Relaxed structures from a DFT study of Be on In's site at the P core of the 30° Shockley partial in InP (F-43m)

They can include metastable forms and reference structures, such as a clean host or a free molecule. Learned potentials proposed many of the starting structures, and made any amorphous part.

The defect in the dipole's cell (BeIn287P288, charge +1), relaxed in r2SCAN:
576
Lattice="22.3452 -20.4671 0.9988 21.172 20.4671 -0.9253 0 0 16.707" pbc="T T T"
P 13.008 9.78 -0.397
P 27.565 9.825 -0.254
In 15.435 10.628 -0.277
In 29.962 10.756 -0.346
P 15.467 13.197 -0.261
P 17.894 6.378 -0.222
P 25.163 6.392 -0.186
In 20.312 7.224 -0.184
In 27.564 7.272 -0.24
P 20.289 9.781 -0.207
In 22.705 10.629 -0.201
P 22.716 13.185 -0.169
In 17.898 14.039 -0.182
In 25.131 14.028 -0.202
P 22.816 2.973 -0.095
In 17.958 3.822 -0.146
In 25.214 3.837 -0.113
P 17.963 16.602 -0.097
P 25.137 16.585 -0.122
In 20.393 17.468 -0.072
In 15.835 0.408 0.043
In 22.944 0.418 0.039
P 13.506 -0.539 0.144
P 18.29 -3.83 0.211
In 20.693 -2.984 0.179
In 13.455 -3.117 0.301
In 27.977 -3 0.266
P 30.523 -7.244 0.406
P 32.976 -3.767 0.408
Be 11.173 -6.501 0.498
In 32.945 -6.356 0.503
P 11.209 -4.312 0.488
P 9.028 -7.181 0.605
In 6.364 -3.023 0.734
In 35.419 -2.933 0.837
P 6.397 -0.457 0.867
In 4.069 0.461 0.982
P 42.936 -0.437 1.075
In 40.543 0.432 1.131
P 35.586 -0.383 1.214
P 4.411 2.996 1.238
In 6.871 3.808 1.304
P 6.924 6.371 1.423
In 35.921 3.919 1.507
P 35.965 6.459 1.548
P 9.991 -0.702 1.631
In 9.361 7.188 1.622
P 11.891 2.9 1.721
P 33.519 3.135 1.697
In 31.137 7.329 1.714
P 31.134 9.857 1.725
In 11.795 10.654 1.674
In 14.299 3.81 1.85
P 14.245 6.371 1.77
P 28.764 6.401 1.839
P 16.656 9.784 1.821
In 26.329 10.643 1.832
In 28.811 3.849 1.923
P 21.531 6.379 1.911
In 16.668 7.222 1.855
In 23.942 7.232 1.901
P 23.919 9.786 1.883
In 19.078 10.63 1.879
P 19.1 13.191 1.909
P 26.367 13.193 1.855
In 21.521 14.042 1.926
P 31.258 -0.46 2.037
P 19.185 2.974 1.964
P 26.424 2.971 1.978
In 21.595 3.824 1.983
P 21.569 16.602 2.013
In 23.987 17.463 1.988
P 24.167 -0.446 2.135
In 12.242 0.382 2.14
In 19.346 0.423 2.145
In 26.555 0.419 2.118
In 21.937 -16.617 2.235
P 16.947 -0.431 2.192
P 19.522 -17.48 2.277
P 22.001 -14.061 2.328
In 24.421 -13.215 2.339
In 21.979 -6.395 2.346
P 21.921 -3.839 2.272
In 17.079 -2.987 2.299
In 24.329 -2.999 2.286
In 33.497 0.67 2.33
In 17.199 -13.171 2.389
P 24.439 -10.656 2.374
P 17.194 -10.626 2.421
In 19.601 -9.786 2.374
In 26.861 -9.82 2.423
P 26.848 -7.258 2.395
P 12.206 -7.16 2.351
P 19.569 -7.233 2.359
In 14.642 -6.414 2.413
P 14.694 -3.853 2.404
P 29.224 -3.853 2.378
In 10 -3.195 2.419
In 31.637 -2.97 2.422
In 12.348 -9.694 2.523
In 29.269 -6.415 2.474
P 31.727 -10.699 2.57
P 34.165 -7.232 2.615
In 7.628 -6.458 2.631
In 36.599 -6.408 2.819
P 7.574 -3.902 2.767
In 7.846 0.389 2.796
P 36.66 -3.841 2.9
In 39.11 -3.009 2.999
P 2.969 -0.442 3.085
In 0.585 0.435 3.134
P 39.356 -0.455 3.206
In 36.974 0.394 3.288
P 8.142 2.901 3.375
P 37.096 2.972 3.547
In 34.761 7.33 3.639
In 10.595 3.708 3.748
P 10.586 6.296 3.732
In 32.376 4.009 3.816
P 32.345 6.529 3.795
In 13.002 7.199 3.84
P 13.008 9.777 3.78
In 29.93 10.676 3.824
In 27.554 7.25 3.929
P 27.529 9.799 3.919
In 15.434 10.626 3.9
P 15.463 13.193 3.915
P 15.528 2.966 3.977
P 30.041 2.974 3.986
In 17.952 3.816 4.035
P 17.891 6.376 3.956
P 25.154 6.381 3.99
In 20.31 7.225 3.992
P 20.294 9.785 3.969
In 22.711 10.638 3.972
P 22.74 13.198 4
In 17.891 14.035 3.999
In 25.164 14.05 3.953
P 25.198 16.612 4.049
P 22.817 2.969 4.081
In 25.215 3.828 4.06
P 17.949 16.597 4.09
In 20.375 17.46 4.11
P 27.742 -0.455 4.232
P 20.584 -0.439 4.224
In 15.659 0.419 4.243
In 22.975 0.418 4.218
In 30.123 0.4 4.169
P 23.13 -17.475 4.32
In 25.556 -16.619 4.332
In 18.32 -16.612 4.375
P 25.627 -14.061 4.431
In 20.797 -13.201 4.422
P 23.198 -7.244 4.442
In 18.335 -6.391 4.437
P 25.558 -3.852 4.392
P 18.307 -3.838 4.381
In 20.708 -2.992 4.355
In 27.972 -3.003 4.438
P 13.223 -0.442 4.372
P 18.386 -14.055 4.462
In 28.056 -13.223 4.501
P 28.089 -10.658 4.522
P 20.807 -10.644 4.46
In 15.984 -9.776 4.516
In 23.222 -9.802 4.459
P 15.925 -7.231 4.484
In 25.617 -6.41 4.472
In 13.468 -2.997 4.471
P 13.573 -10.598 4.578
In 30.517 -9.813 4.637
P 30.53 -7.235 4.579
In 11.141 -6.379 4.562
P 32.988 -3.738 4.558
In 32.948 -6.331 4.67
P 11.058 -3.785 4.673
P 8.746 -7.248 4.777
In 6.451 -3.016 4.89
In 35.458 -2.98 4.997
P 6.734 -0.451 4.99
In 4.293 0.418 5.125
In 33.598 0.665 5.137
P 42.888 -0.446 5.269
In 40.511 0.437 5.328
P 35.843 -0.469 5.425
P 4.446 2.975 5.404
In 6.89 3.799 5.457
In 35.955 3.94 5.643
P 6.934 6.366 5.585
P 35.97 6.481 5.713
In 9.365 7.191 5.79
In 11.795 10.658 5.846
P 11.843 2.88 5.93
P 33.577 3.113 5.868
In 31.136 7.318 5.898
P 31.13 9.85 5.91
In 14.274 3.788 6.039
In 28.813 3.843 6.048
P 14.233 6.355 5.952
P 28.761 6.396 6.012
In 16.659 7.214 6.031
P 16.653 9.778 5.997
In 26.315 10.628 6.013
P 19.191 2.976 6.137
P 21.528 6.378 6.086
In 23.937 7.227 6.074
P 23.907 9.78 6.06
In 19.077 10.627 6.054
P 19.105 13.189 6.083
P 26.311 13.179 6.051
In 21.528 14.042 6.094
In 23.993 17.472 6.146
P 31.498 -0.375 6.248
P 26.426 2.969 6.154
In 21.598 3.824 6.156
P 21.576 16.603 6.181
P 16.97 -0.436 6.291
P 24.169 -0.445 6.33
In 19.362 0.425 6.283
In 26.557 0.419 6.31
P 19.515 -17.474 6.45
In 21.93 -16.61 6.413
P 21.999 -14.054 6.505
In 24.416 -13.201 6.516
P 19.557 -7.227 6.534
In 21.973 -6.394 6.523
P 14.707 -3.855 6.536
P 21.922 -3.837 6.458
P 29.258 -3.824 6.543
In 17.095 -2.989 6.46
In 24.332 -2.999 6.466
In 17.208 -13.164 6.559
P 17.192 -10.617 6.6
P 24.442 -10.642 6.55
In 19.602 -9.78 6.551
In 26.866 -9.807 6.601
P 26.86 -7.242 6.571
In 14.743 -6.41 6.596
In 29.284 -6.393 6.644
In 31.672 -2.917 6.577
In 12.104 0.392 6.565
P 31.729 -10.697 6.743
In 12.374 -9.796 6.685
P 12.341 -7.256 6.661
P 34.164 -7.228 6.783
In 7.546 -6.456 6.887
In 9.937 -3.118 6.899
In 36.604 -6.426 7.004
P 7.533 -3.91 6.991
P 36.663 -3.861 7.089
In 39.104 -3.004 7.186
P 2.998 -0.43 7.181
In 7.686 0.432 7.222
In 0.604 0.435 7.267
P 39.35 -0.448 7.428
In 36.995 0.481 7.486
P 8.093 2.955 7.578
P 9.935 -0.643 7.738
P 37.112 3.03 7.72
In 34.766 7.325 7.818
In 10.563 3.733 7.946
In 32.357 3.952 7.932
P 10.577 6.315 7.912
P 32.361 6.484 7.967
In 12.998 7.207 8.017
P 13.009 9.784 7.954
In 29.914 10.645 8.014
P 17.896 6.389 8.133
In 27.544 7.235 8.102
P 20.288 9.785 8.147
P 27.516 9.783 8.098
In 15.439 10.624 8.08
P 15.474 13.192 8.1
In 25.119 14.034 8.15
P 15.556 2.974 8.15
P 30.014 3.008 8.158
In 17.966 3.836 8.207
In 25.209 3.825 8.231
P 25.144 6.377 8.168
In 20.313 7.229 8.168
In 22.703 10.63 8.152
P 22.709 13.186 8.185
In 17.904 14.038 8.177
P 25.135 16.589 8.231
In 30.189 0.465 8.276
P 22.81 2.967 8.258
P 17.965 16.602 8.267
In 20.396 17.466 8.288
P 20.543 -0.431 8.408
P 27.817 -0.443 8.395
In 15.857 0.438 8.396
In 22.945 0.415 8.399
P 23.137 -17.476 8.488
In 25.566 -16.62 8.491
In 20.697 -2.984 8.534
P 13.522 -0.483 8.498
In 18.352 -16.594 8.556
P 25.631 -14.061 8.596
P 18.391 -14.04 8.639
In 20.804 -13.191 8.601
P 20.81 -10.635 8.637
In 23.227 -9.794 8.637
P 23.201 -7.236 8.618
In 18.35 -6.384 8.631
In 25.623 -6.401 8.646
P 18.292 -3.828 8.566
P 25.578 -3.84 8.568
In 27.997 -2.997 8.603
In 28.062 -13.234 8.668
P 28.09 -10.664 8.696
In 15.981 -9.774 8.698
P 15.941 -7.224 8.701
P 32.966 -3.756 8.731
In 13.55 -3.04 8.651
P 13.567 -10.598 8.793
In 30.516 -9.819 8.812
P 30.525 -7.238 8.754
In 11.183 -6.567 8.836
In 32.945 -6.352 8.845
P 11.227 -4.053 8.845
P 8.743 -7.284 8.968
In 6.356 -3.014 9.084
In 35.418 -3.016 9.16
P 6.394 -0.449 9.22
In 4.063 0.462 9.339
P 42.947 -0.439 9.449
P 35.718 -0.449 9.526
In 40.56 0.435 9.513
P 4.408 2.998 9.592
In 6.864 3.821 9.657
In 35.986 3.962 9.824
P 6.922 6.38 9.777
In 33.554 0.686 9.936
P 35.965 6.493 9.904
P 9.978 -0.651 9.983
P 33.568 3.166 10.047
In 9.361 7.191 9.976
In 11.796 10.653 10.025
P 11.893 2.915 10.076
P 14.246 6.379 10.124
In 31.146 7.299 10.068
P 31.135 9.835 10.091
In 14.302 3.819 10.206
In 28.794 3.859 10.235
P 28.761 6.404 10.191
In 16.67 7.226 10.212
P 16.658 9.787 10.18
P 23.907 9.783 10.238
In 19.081 10.631 10.236
In 26.316 10.633 10.196
P 26.317 13.186 10.226
P 19.183 2.975 10.317
P 26.42 2.969 10.327
In 21.591 3.825 10.334
P 21.525 6.379 10.264
In 23.933 7.23 10.254
P 19.106 13.191 10.269
In 21.528 14.04 10.29
In 23.989 17.462 10.348
P 21.572 16.6 10.372
P 16.947 -0.428 10.546
P 24.19 -0.442 10.488
P 31.393 -0.43 10.454
In 12.243 0.4 10.502
In 19.344 0.425 10.499
In 26.584 0.42 10.463
P 19.531 -17.474 10.632
In 21.947 -16.612 10.591
P 21.927 -3.835 10.628
In 24.339 -2.996 10.639
P 22.005 -14.055 10.681
In 17.211 -13.159 10.739
In 24.425 -13.209 10.691
P 24.444 -10.648 10.726
In 19.604 -9.778 10.729
P 19.562 -7.226 10.725
P 26.858 -7.245 10.746
In 21.978 -6.391 10.702
P 29.251 -3.831 10.727
In 17.094 -2.983 10.66
P 17.192 -10.614 10.781
In 26.867 -9.811 10.776
In 14.736 -6.405 10.813
In 29.281 -6.403 10.823
P 14.704 -3.848 10.768
In 9.972 -3.118 10.839
In 31.68 -2.992 10.782
P 31.727 -10.696 10.923
In 12.375 -9.793 10.926
P 12.338 -7.252 10.994
P 34.163 -7.23 10.962
In 7.551 -6.439 11.074
P 7.563 -3.889 11.123
In 36.6 -6.417 11.177
In 7.831 0.415 11.152
P 36.648 -3.842 11.26
In 39.099 -3.009 11.354
P 2.974 -0.443 11.448
In 0.59 0.435 11.503
P 39.295 -0.443 11.57
In 36.941 0.49 11.644
P 8.138 2.919 11.729
P 37.103 3.03 11.901
In 34.769 7.325 12.023
In 10.596 3.71 12.107
P 10.586 6.299 12.088
P 13.008 9.779 12.134
In 32.324 3.963 12.158
P 32.36 6.486 12.151
In 13.002 7.201 12.196
In 29.93 10.673 12.192
P 15.527 2.965 12.331
P 29.991 3.01 12.342
P 17.891 6.374 12.312
P 25.149 6.384 12.341
In 20.309 7.224 12.349
In 27.546 7.255 12.282
P 20.294 9.783 12.326
P 27.527 9.801 12.276
In 15.433 10.63 12.258
In 22.711 10.637 12.334
P 15.459 13.201 12.278
In 25.166 14.049 12.347
P 22.812 2.97 12.43
In 17.951 3.815 12.39
In 25.205 3.833 12.406
P 22.743 13.196 12.368
In 17.89 14.038 12.354
P 17.943 16.602 12.443
P 25.199 16.612 12.408
In 30.141 0.476 12.518
In 20.373 17.461 12.466
P 27.786 -0.451 12.578
P 20.581 -0.44 12.574
In 15.655 0.417 12.598
In 22.969 0.419 12.559
P 23.131 -17.475 12.678
In 18.353 -16.595 12.732
In 25.557 -16.617 12.688
P 18.308 -3.84 12.744
P 25.572 -3.843 12.746
In 20.708 -2.993 12.71
P 13.22 -0.444 12.726
P 25.626 -14.059 12.785
P 18.389 -14.042 12.817
In 20.804 -13.194 12.776
P 20.81 -10.638 12.814
In 23.227 -9.796 12.812
P 23.205 -7.238 12.794
In 18.335 -6.394 12.82
In 25.624 -6.405 12.824
In 13.468 -3 12.842
In 27.99 -3.005 12.792
In 28.055 -13.224 12.858
P 28.087 -10.658 12.876
In 15.981 -9.777 12.882
P 15.925 -7.232 12.911
P 30.523 -7.238 12.934
P 32.97 -3.768 12.931
P 13.571 -10.604 13.01
In 30.514 -9.818 12.991
In 32.946 -6.364 13.029
P 11.056 -3.782 13.05
In 11.14 -6.378 13.13
P 8.741 -7.251 13.154
In 6.45 -3.012 13.26
P 6.74 -0.449 13.345
In 35.42 -3.005 13.35
In 4.3 0.419 13.484
P 42.862 -0.443 13.623
P 35.693 -0.435 13.713
In 40.479 0.44 13.688
P 4.447 2.975 13.759
In 6.892 3.797 13.819
P 6.934 6.364 13.942
In 35.98 3.947 14.025
P 35.97 6.477 14.091
In 9.365 7.19 14.146
In 33.534 0.685 14.242
P 33.557 3.167 14.245
In 31.14 7.321 14.25
In 11.796 10.653 14.203
P 11.842 2.866 14.285
P 14.231 6.349 14.306
P 31.136 9.85 14.264
In 14.27 3.78 14.395
In 28.777 3.872 14.433
P 21.531 6.378 14.441
P 28.758 6.415 14.366
In 16.657 7.21 14.387
In 23.941 7.23 14.434
P 16.652 9.776 14.352
P 23.916 9.783 14.417
In 19.075 10.625 14.409
In 26.326 10.636 14.381
P 19.103 13.187 14.436
P 26.359 13.184 14.425
P 19.19 2.972 14.491
P 26.406 2.972 14.501
In 21.598 3.823 14.511
In 21.524 14.041 14.454
P 21.577 16.602 14.534
In 23.994 17.472 14.504
P 16.965 -0.444 14.643
P 31.364 -0.445 14.638
In 19.355 0.421 14.635
In 26.54 0.422 14.642
P 24.157 -0.447 14.667
P 19.512 -17.474 14.813
In 21.931 -16.611 14.771
P 21.923 -3.839 14.811
In 17.078 -2.999 14.819
In 24.332 -2.999 14.819
P 21.997 -14.055 14.859
In 17.211 -13.164 14.922
In 24.415 -13.203 14.871
P 24.441 -10.645 14.904
In 19.604 -9.784 14.909
P 19.57 -7.231 14.9
P 26.856 -7.247 14.926
In 21.981 -6.394 14.879
P 14.693 -3.866 14.902
P 29.243 -3.836 14.911
In 12.099 0.372 14.927
P 17.194 -10.62 14.962
In 26.864 -9.811 14.957
In 14.642 -6.424 15.001
In 29.279 -6.407 15.007
In 31.672 -3.003 14.982
P 31.728 -10.698 15.097
In 12.348 -9.695 15.096
P 34.162 -7.233 15.146
P 12.216 -7.164 15.309
In 7.619 -6.469 15.326
P 7.532 -3.917 15.347
In 9.96 -3.19 15.319
In 36.593 -6.403 15.36
P 36.636 -3.829 15.454
In 39.088 -3.004 15.537
P 2.997 -0.43 15.533
In 0.603 0.435 15.612
In 7.705 0.408 15.581
P 39.269 -0.442 15.764
In 36.898 0.472 15.892
P 8.1 2.937 15.932
P 9.944 -0.693 16.096
P 37.092 3.019 16.098
In 34.758 7.329 16.196
In 10.565 3.728 16.3
P 10.577 6.311 16.266
P 32.348 6.495 16.321
In 32.318 3.968 16.365
In 12.998 7.203 16.372
P 15.548 2.951 16.504
P 29.981 3.006 16.51
P 27.74 -0.453 16.735
In 30.096 0.467 16.684
P 23.137 -17.477 16.843
In 25.566 -16.621 16.846
P 20.542 -0.43 16.757
In 18.335 -16.602 16.918
P 25.564 -3.849 16.922
P 25.63 -14.063 16.951
P 18.388 -14.049 16.998
In 20.8 -13.199 16.957
In 28.062 -13.238 17.025
P 20.811 -10.644 16.992
In 23.225 -9.801 16.992
P 23.203 -7.244 16.972
In 18.339 -6.387 16.983
In 25.62 -6.408 17.003
P 28.088 -10.669 17.051
P 13.564 -10.6 17.149
In 15.972 -9.771 17.056
P 15.937 -7.224 17.055
In 30.514 -9.823 17.168
